Relaxed crystal structures

Ag11V6O26 (P-1), relaxed in r2SCAN+U:
{"group": "P-1", "cell": {"a": 8.617, "b": 8.643, "c": 8.928, "alpha": 107.27, "beta": 109.41, "gamma": 89.98}, "sites": [["Ag", "1a", 0, 0, 0], ["Ag", "2i", 0.1311, 0.7929, 0.2728], ["Ag", "2i", 0.1284, 0.3776, 0.1533], ["Ag", "2i", 0.2819, 0.5872, 0.5508], ["Ag", "2i", 0.2899, 0.1638, 0.8568], ["Ag", "2i", 0.4854, 0.3019, 0.6388], ["V", "2i", 0.0749, 0.196, 0.4351], ["V", "2i", 0.2728, 0.5847, 0.9617], ["V", "2i", 0.4243, 0.0902, 0.2384], ["O", "2i", 0.0304, 1.0235, 0.2564], ["O", "2i", 0.0832, 0.7939, 0.4936], ["O", "2i", 0.0965, 0.3667, 0.3795], ["O", "2i", 0.1334, 0.7173, 1.0128], ["O", "2i", 0.1888, 0.3881, 0.9401], ["O", "2i", 0.2495, 0.1055, 0.0656], ["O", "2i", 0.255, 0.1909, 0.5981], ["O", "2i", 0.2839, 0.6006, 0.3165], ["O", "2i", 0.2894, 0.5829, 0.7826], ["O", "2i", 0.379, 0.9545, 0.3158], ["O", "2i", 0.4073, 0.953, 0.8146], ["O", "2i", 0.4677, 0.6506, 0.1134], ["O", "2i", 0.4692, 0.2833, 0.3995]]}

Au11V6O26 (P-1), relaxed in r2SCAN+U:
{"group": "P-1", "cell": {"a": 8.743, "b": 9.147, "c": 8.677, "alpha": 106.09, "beta": 107.9, "gamma": 92.38}, "sites": [["Au", "1a", 0, 0, 0], ["Au", "2i", 0.1362, 0.7755, 0.2878], ["Au", "2i", 0.1409, 0.3456, 0.1882], ["Au", "2i", 0.2792, 0.5836, 0.5844], ["Au", "2i", 0.3439, 0.1819, 0.9158], ["Au", "2i", 0.4723, 0.2951, 0.6028], ["V", "2i", 0.057, 0.142, 0.414], ["V", "2i", 0.2905, 0.5653, 1.0004], ["V", "2i", 0.414, 0.058, 0.2287], ["O", "2i", 0.0334, 0.9682, 0.2291], ["O", "2i", 0.0945, 0.8762, 0.5036], ["O", "2i", 0.0193, 0.2843, 0.3269], ["O", "2i", 0.1535, 0.6779, 1.0561], ["O", "2i", 0.253, 0.3794, 1.021], ["O", "2i", 0.24, 0.0347, 0.0377], ["O", "2i", 0.2455, 0.1941, 0.5651], ["O", "2i", 0.2928, 0.6246, 0.3684], ["O", "2i", 0.2751, 0.5553, 0.8025], ["O", "2i", 0.3835, 0.9457, 0.3334], ["O", "2i", 0.415, 0.9794, 0.8202], ["O", "2i", 0.4875, 0.6565, 0.1422], ["O", "2i", 0.432, 0.249, 0.3574]]}

Cu11Ta6O26 (P-1), relaxed in r2SCAN+U:
{"group": "P-1", "cell": {"a": 8.108, "b": 8.317, "c": 8.218, "alpha": 106.06, "beta": 105.53, "gamma": 89.08}, "sites": [["Cu", "1a", 0, 0, 0], ["Cu", "2i", 0.1461, 0.7772, 0.2415], ["Cu", "2i", 0.1081, 0.3835, 0.1298], ["Cu", "2i", 0.2947, 0.5635, 0.4815], ["Cu", "2i", 0.2501, 0.15, 0.8489], ["Cu", "2i", 0.4808, 0.2962, 0.6742], ["Ta", "2i", 0.0614, 0.1961, 0.4325], ["Ta", "2i", 0.296, 0.5591, 0.9345], ["Ta", "2i", 0.4395, 0.1012, 0.2436], ["O", "2i", 0.0219, 0.9954, 0.2423], ["O", "2i", 0.117, 0.7795, 0.4694], ["O", "2i", 0.1047, 0.3855, 0.365], ["O", "2i", 0.1338, 0.723, 0.9841], ["O", "2i", 0.1437, 0.3676, 0.9024], ["O", "2i", 0.2288, 0.1321, 0.0804], ["O", "2i", 0.2487, 0.1757, 0.6083], ["O", "2i", 0.2848, 0.5752, 0.2381], ["O", "2i", 0.3018, 0.5564, 0.7153], ["O", "2i", 0.3853, 0.9314, 0.3175], ["O", "2i", 0.3691, 0.9493, 0.8315], ["O", "2i", 0.5219, 0.6534, 0.0806], ["O", "2i", 0.4886, 0.296, 0.4411]]}

Cu11Nb6O26 (P-1), relaxed in r2SCAN+U:
{"group": "P-1", "cell": {"a": 8.098, "b": 8.312, "c": 8.262, "alpha": 105.96, "beta": 105.77, "gamma": 89.28}, "sites": [["Cu", "1a", 0, 0, 0], ["Cu", "2i", 0.1453, 0.7793, 0.2432], ["Cu", "2i", 0.1107, 0.3819, 0.1305], ["Cu", "2i", 0.294, 0.5642, 0.4822], ["Cu", "2i", 0.252, 0.1523, 0.8505], ["Cu", "2i", 0.4839, 0.2983, 0.6741], ["Nb", "2i", 0.0635, 0.1948, 0.4328], ["Nb", "2i", 0.294, 0.5634, 0.9326], ["Nb", "2i", 0.4403, 0.101, 0.2447], ["O", "2i", 0.0227, 0.9937, 0.2417], ["O", "2i", 0.1144, 0.7824, 0.4712], ["O", "2i", 0.1045, 0.3843, 0.364], ["O", "2i", 0.132, 0.7245, 0.9842], ["O", "2i", 0.1461, 0.3689, 0.9052], ["O", "2i", 0.2288, 0.1317, 0.079], ["O", "2i", 0.2509, 0.1777, 0.6105], ["O", "2i", 0.2806, 0.5789, 0.243], ["O", "2i", 0.3022, 0.5575, 0.7155], ["O", "2i", 0.3847, 0.9332, 0.3188], ["O", "2i", 0.3695, 0.9503, 0.8294], ["O", "2i", 0.5171, 0.6549, 0.0821], ["O", "2i", 0.4883, 0.2976, 0.4409]]}

Ni11V6O26 (P-1), relaxed in r2SCAN+U:
{"group": "P-1", "cell": {"a": 7.639, "b": 7.744, "c": 8.323, "alpha": 107.2, "beta": 106.18, "gamma": 86.21}, "sites": [["Ni", "1a", 0, 0, 0], ["Ni", "2i", 0.149, 0.7805, 0.247], ["Ni", "2i", 0.0892, 0.3919, 0.127], ["Ni", "2i", 0.3017, 0.5437, 0.4751], ["Ni", "2i", 0.2489, 0.153, 0.8459], ["Ni", "2i", 0.4684, 0.2967, 0.6808], ["V", "2i", 0.0407, 0.1959, 0.4325], ["V", "2i", 0.3029, 0.5704, 0.9329], ["V", "2i", 0.4229, 0.1127, 0.2564], ["O", "2i", -0.0081, -0.0013, 0.2448], ["O", "2i", 0.14, 0.7611, 0.4822], ["O", "2i", 0.0852, 0.3708, 0.3656], ["O", "2i", 0.155, 0.751, 0.9873], ["O", "2i", 0.1142, 0.3971, 0.8917], ["O", "2i", 0.233, 0.151, 0.0891], ["O", "2i", 0.2229, 0.1664, 0.5946], ["O", "2i", 0.2969, 0.5636, 0.2339], ["O", "2i", 0.3121, 0.5435, 0.73], ["O", "2i", 0.381, 0.9329, 0.3191], ["O", "2i", 0.3969, 0.9331, 0.8173], ["O", "2i", 0.5306, 0.6631, 0.0651], ["O", "2i", 0.4636, 0.3101, 0.4395]]}
